Relaxed structures: P-3m1 PtTe2(0001) on Pm-3m ScF3(110)

10 cells of PtTe2(0001) on 6 of ScF3(110), with [1-100] along [1-11]; the film is strained by −0.3% and −2.3% in the plane and +2.3% along its normal. The learned potential PET-MAD placed the film on the substrate, for up to three pairs of terminations. DFT then relaxed up to 6 Å on each side of the interface, with the rest of the substrate held and the rest of the film rigid, and the same atoms of each slab alone.

The interface (126 F, 30 Pt, 42 Sc and 60 Te atoms), relaxed in r2SCAN+rVV10:
258
Lattice="4.0316 5.7015 0 -16.1263 11.403 0 0 0 50.4" pbc="T T F"
F 0 0.717 6.871
F -8.063 6.419 6.871
F -4.032 6.419 6.871
F 0 6.419 6.871
F -12.095 12.12 6.871
F -8.063 12.12 6.871
Sc 0.005 0.013 8.559
F -6.043 5.467 8.588
F -2.011 5.467 8.588
F 2.02 5.467 8.588
Sc -8.058 5.714 8.559
Sc -4.026 5.714 8.559
Sc 0.005 5.714 8.559
F -14.106 11.169 8.588
F -10.074 11.169 8.588
F -6.043 11.169 8.588
Sc -12.089 11.416 8.559
Sc -8.058 11.416 8.559
F -4.032 4.084 9.79
F -0.001 4.084 9.79
F -12.095 9.786 9.79
F -8.064 9.786 9.79
F -4.032 9.786 9.79
F -12.095 15.487 9.79
F 0.001 1.382 9.964
F -8.062 7.084 9.964
F -4.03 7.084 9.964
F 0.001 7.084 9.964
F -12.093 12.785 9.964
F -8.062 12.785 9.964
Sc -4.029 2.854 11.35
Sc 0.003 2.854 11.35
Sc -12.092 8.555 11.35
Sc -8.06 8.555 11.35
Sc -4.029 8.555 11.35
Sc -12.092 14.257 11.35
F -2.013 2.851 11.376
F -10.076 8.552 11.376
F -6.045 8.552 11.376
F -2.013 8.552 11.376
F -14.108 14.254 11.376
F -10.076 14.254 11.376
F 0 1.425 12.766
F -4.032 4.276 12.766
F 0 4.276 12.766
F -8.063 7.127 12.766
F -4.032 7.127 12.766
F 0 7.127 12.766
F -12.095 9.978 12.766
F -8.063 9.978 12.766
F -4.032 9.978 12.766
F -12.095 12.828 12.766
F -8.063 12.828 12.766
F -12.095 15.679 12.766
Sc 0 0 14.192
Sc -8.063 5.702 14.192
F -6.047 5.702 14.192
Sc -4.032 5.702 14.192
F -2.016 5.702 14.192
Sc 0 5.702 14.192
F 2.016 5.702 14.192
F -14.11 11.403 14.192
Sc -12.095 11.403 14.192
F -10.079 11.403 14.192
Sc -8.063 11.403 14.192
F -6.047 11.403 14.192
F 0 1.425 15.617
F -4.032 4.276 15.617
F 0 4.276 15.617
F -8.063 7.127 15.617
F -4.032 7.127 15.617
F 0 7.127 15.617
F -12.095 9.978 15.617
F -8.063 9.978 15.617
F -4.032 9.978 15.617
F -12.095 12.828 15.617
F -8.063 12.828 15.617
F -12.095 15.679 15.617
Sc -4.032 2.851 17.043
F -2.016 2.851 17.043
Sc 0 2.851 17.043
F 2.016 2.851 17.043
Sc -12.095 8.552 17.043
F -10.079 8.552 17.043
Sc -8.063 8.552 17.043
F -6.047 8.552 17.043
Sc -4.032 8.552 17.043
F -2.016 8.552 17.043
Sc -12.095 14.254 17.043
F -10.079 14.254 17.043
F 0 1.425 18.468
F -4.032 4.276 18.468
F 0 4.276 18.468
F -8.063 7.127 18.468
F -4.032 7.127 18.468
F 0 7.127 18.468
F -12.095 9.978 18.468
F -8.063 9.978 18.468
F -4.032 9.978 18.468
F -12.095 12.828 18.468
F -8.063 12.828 18.468
F -12.095 15.679 18.468
Sc 0 0 19.893
Sc -8.063 5.702 19.893
F -6.047 5.702 19.893
Sc -4.032 5.702 19.893
F -2.016 5.702 19.893
Sc 0 5.702 19.893
F 2.016 5.702 19.893
F -14.11 11.403 19.893
Sc -12.095 11.403 19.893
F -10.079 11.403 19.893
Sc -8.063 11.403 19.893
F -6.047 11.403 19.893
F 0 1.425 21.319
F -4.032 4.276 21.319
F 0 4.276 21.319
F -8.063 7.127 21.319
F -4.032 7.127 21.319
F 0 7.127 21.319
F -12.095 9.978 21.319
F -8.063 9.978 21.319
F -4.032 9.978 21.319
F -12.095 12.828 21.319
F -8.063 12.828 21.319
F -12.095 15.679 21.319
F -2.014 2.815 22.685
Sc 0.008 2.832 22.714
F 2.014 2.952 22.728
F -6.056 8.509 22.722
Sc 0.007 8.527 22.74
Sc -12.101 8.562 22.712
F -10.084 8.621 22.671
Sc -8.074 8.574 22.738
Sc -4.033 8.551 22.72
F -2.01 8.601 22.72
F -10.076 14.157 22.735
Sc -12.096 14.261 22.792
F 0.102 1.315 24.021
F -12.193 9.98 24.132
F -0.008 7.108 24.181
F -3.937 7.191 24.18
F -8.208 7.254 24.237
F -8.055 9.915 24.242
F -7.899 12.975 24.242
F -0.126 4.032 24.312
F -3.94 4.059 24.314
F -4.131 9.815 24.261
F -12.245 12.908 24.272
F -11.959 15.596 24.272
F -6.061 5.668 24.956
F -10.082 11.551 25.28
F 2.021 5.514 25.363
Sc -0.013 5.599 25.516
Sc -8.036 5.702 25.456
Sc -4.084 5.685 25.454
F -2.053 5.711 25.509
F -6.033 11.314 25.541
Sc -8.062 11.485 25.525
Sc -0.01 0.123 25.576
Sc -12.089 11.312 25.571
F -14.115 11.378 25.765
F -0.242 1.395 26.88
F -11.785 10.368 27.118
F -7.679 5.833 27.241
F -4.487 5.831 27.233
F 0.031 5.473 27.337
F -8.138 11.882 27.313
Te -6.021 7.853 29.716
Te -2.37 9.537 29.737
Te -9.257 10.071 29.727
Te -5.636 11.823 29.736
Te -12.49 12.436 29.703
Te -8.863 14.108 29.711
Te -12.084 16.387 29.718
Te 0.429 3.293 29.773
Te -2.739 5.552 29.781
Te 0.837 7.297 29.779
Pt -7.362 5.955 31.119
Pt -3.719 7.67 31.145
Pt -10.598 8.22 31.144
Pt -6.963 9.935 31.145
Pt -13.805 10.514 31.111
Pt -10.183 12.219 31.108
Pt -0.894 1.406 31.165
Pt -4.117 3.686 31.184
Pt -0.482 5.394 31.199
Pt -13.397 14.51 31.158
Te -1.818 3.506 32.544
Te 1.825 5.216 32.547
Te -5.068 5.804 32.511
Te -1.43 7.508 32.538
Te -8.296 8.048 32.5
Te -4.658 9.782 32.492
Te -11.52 10.345 32.486
Te -7.904 12.041 32.498
Te -14.714 12.621 32.514
Te -11.084 14.332 32.491
Te 0.429 3.278 35.185
Te -2.796 5.559 35.185
Te 0.832 7.269 35.185
Te -6.022 7.84 35.185
Te -2.393 9.55 35.185
Te -9.247 10.12 35.185
Te -5.618 11.831 35.185
Te -12.472 12.401 35.185
Te -8.844 14.111 35.185
Te -12.069 16.392 35.185
Pt -0.908 1.388 36.578
Pt -4.134 3.669 36.578
Pt -0.505 5.379 36.578
Pt -7.359 5.949 36.578
Pt -3.731 7.66 36.578
Pt -10.584 8.23 36.578
Pt -6.956 9.94 36.578
Pt -13.809 10.511 36.578
Pt -10.181 12.221 36.578
Pt -13.406 14.502 36.578
Te -1.841 3.488 37.971
Te 1.787 5.198 37.971
Te -5.066 5.769 37.971
Te -1.438 7.479 37.971
Te -8.291 8.049 37.971
Te -4.663 9.76 37.971
Te -11.517 10.33 37.971
Te -7.888 12.04 37.971
Te -14.742 12.61 37.971
Te -11.114 14.321 37.971
Te 0.468 3.325 40.669
Te -2.757 5.606 40.669
Te 0.872 7.317 40.669
Te -5.982 7.887 40.669
Te -2.354 9.597 40.669
Te -9.207 10.167 40.669
Te -5.579 11.878 40.669
Te -12.432 12.448 40.669
Te -8.804 14.158 40.669
Te -12.029 16.439 40.669
Pt -0.868 1.435 42.059
Pt -4.093 3.715 42.059
Pt -0.465 5.426 42.059
Pt -7.318 5.996 42.059
Pt -3.69 7.707 42.059
Pt -10.544 8.277 42.059
Pt -6.915 9.987 42.059
Pt -13.769 10.557 42.059
Pt -10.14 12.268 42.059
Pt -13.366 14.548 42.059
Te -1.798 3.539 43.468
Te 1.831 5.249 43.468
Te -5.023 5.82 43.468
Te -1.395 7.53 43.468
Te -8.248 8.1 43.468
Te -4.62 9.811 43.468
Te -11.474 10.381 43.468
Te -7.845 12.091 43.468
Te -14.699 12.661 43.468
Te -11.071 14.372 43.468

The strained slab of P-3m1 PtTe2(0001) alone (30 Pt and 60 Te atoms), relaxed in r2SCAN+rVV10:
90
Lattice="4.0316 5.7015 0 -16.1263 11.403 0 0 0 26.88" pbc="T T F"
Te 0.429 3.305 6.571
Te -2.796 5.586 6.572
Te 0.832 7.296 6.572
Te -6.021 7.866 6.572
Te -2.393 9.577 6.571
Te -9.247 10.147 6.571
Te -5.618 11.857 6.572
Te -12.472 12.427 6.573
Te -8.844 14.138 6.571
Te -12.069 16.419 6.572
Pt -0.903 1.421 7.985
Pt -4.13 3.701 7.984
Pt -0.5 5.411 7.985
Pt -7.353 5.981 7.984
Pt -3.725 7.693 7.984
Pt -10.58 8.263 7.984
Pt -6.951 9.973 7.984
Pt -13.805 10.542 7.985
Pt -10.176 12.253 7.984
Pt -13.402 14.535 7.985
Te -1.83 3.532 9.347
Te 1.799 5.244 9.347
Te -5.054 5.814 9.347
Te -1.426 7.523 9.347
Te -8.28 8.093 9.346
Te -4.652 9.805 9.347
Te -11.505 10.375 9.347
Te -7.876 12.085 9.347
Te -14.73 12.655 9.347
Te -11.102 14.365 9.347
Te 0.459 3.357 12.05
Te -2.767 5.637 12.05
Te 0.862 7.348 12.05
Te -5.992 7.918 12.05
Te -2.363 9.628 12.05
Te -9.217 10.199 12.05
Te -5.589 11.909 12.05
Te -12.442 12.479 12.05
Te -8.814 14.19 12.05
Te -12.039 16.47 12.05
Pt -0.879 1.467 13.444
Pt -4.104 3.747 13.444
Pt -0.475 5.458 13.444
Pt -7.329 6.028 13.444
Pt -3.701 7.738 13.444
Pt -10.554 8.308 13.444
Pt -6.926 10.019 13.444
Pt -13.78 10.589 13.444
Pt -10.151 12.299 13.444
Pt -13.377 14.58 13.444
Te -1.811 3.566 14.837
Te 1.817 5.277 14.837
Te -5.036 5.847 14.837
Te -1.408 7.558 14.837
Te -8.262 8.128 14.837
Te -4.633 9.838 14.837
Te -11.487 10.408 14.837
Te -7.859 12.119 14.837
Te -14.712 12.689 14.837
Te -11.084 14.399 14.837
Te 0.498 3.404 17.535
Te -2.727 5.685 17.535
Te 0.902 7.395 17.535
Te -5.952 7.965 17.535
Te -2.324 9.676 17.535
Te -9.178 10.246 17.535
Te -5.549 11.956 17.535
Te -12.403 12.526 17.535
Te -8.774 14.237 17.535
Te -11.999 16.517 17.535
Pt -0.838 1.513 18.924
Pt -4.063 3.794 18.924
Pt -0.435 5.504 18.924
Pt -7.289 6.075 18.924
Pt -3.66 7.785 18.924
Pt -10.514 8.355 18.924
Pt -6.885 10.066 18.924
Pt -13.739 10.636 18.924
Pt -10.111 12.346 18.924
Pt -13.336 14.627 18.924
Te -1.768 3.617 20.334
Te 1.86 5.328 20.334
Te -4.993 5.898 20.334
Te -1.365 7.608 20.334
Te -8.219 8.179 20.334
Te -4.59 9.889 20.334
Te -11.444 10.459 20.334
Te -7.815 12.17 20.334
Te -14.669 12.74 20.334
Te -11.041 14.45 20.334
